Relaxed crystal structures

Ni7In4 (P63/mmc), relaxed in r2SCAN:
{"group": "P6_3/mmc", "cell": {"a": 8.349, "c": 5.145}, "sites": [["Ni", "2a", 0, 0, 0], ["Ni", "6g", 0.5, 0, 0], ["Ni", "6h", 0.8404, 0.6808, 0.25], ["In", "6h", 0.1847, 0.3694, 0.25], ["In", "2d", "1/3", "2/3", 0.75]]}

Ni13In9 (P-3m1), relaxed in r2SCAN:
{"group": "P-3m1", "cell": {"a": 8.413, "c": 5.21}, "sites": [["In", "1a", 0, 0, 0], ["Ni", "1b", 0, 0, 0.5], ["Ni", "3e", 0.5, 0, 0], ["Ni", "3f", 0.5, 0, 0.5], ["Ni", "6i", 0.8391, 0.1609, 0.2472], ["In", "6i", 0.1912, 0.8088, 0.2584], ["In", "2d", "1/3", "2/3", 0.7565]]}

Ni3In4 (C2/m), relaxed in r2SCAN:
{"group": "C2/m", "cell": {"a": 12.26, "b": 4.153, "c": 5.186, "beta": 108.53}, "sites": [["Ni", "2a", 0, 0, 0], ["Ni", "4i", 0.2129, 0, 0.3364], ["In", "4i", 0.4212, 0, 0.7005], ["In", "4i", 0.1678, 0, 0.8008]]}

NiIn (C2/m), relaxed in r2SCAN:
{"group": "C2/m", "cell": {"a": 12.393, "b": 4.211, "c": 5.174, "beta": 103.17}, "sites": [["Ni", "2a", 0, 0, 0], ["Ni", "2c", 0, 0, 0.5], ["Ni", "4i", 0.202, 0, 0.345], ["In", "4i", 0.4214, 0, 0.6976], ["In", "4i", 0.184, 0, 0.8311]]}
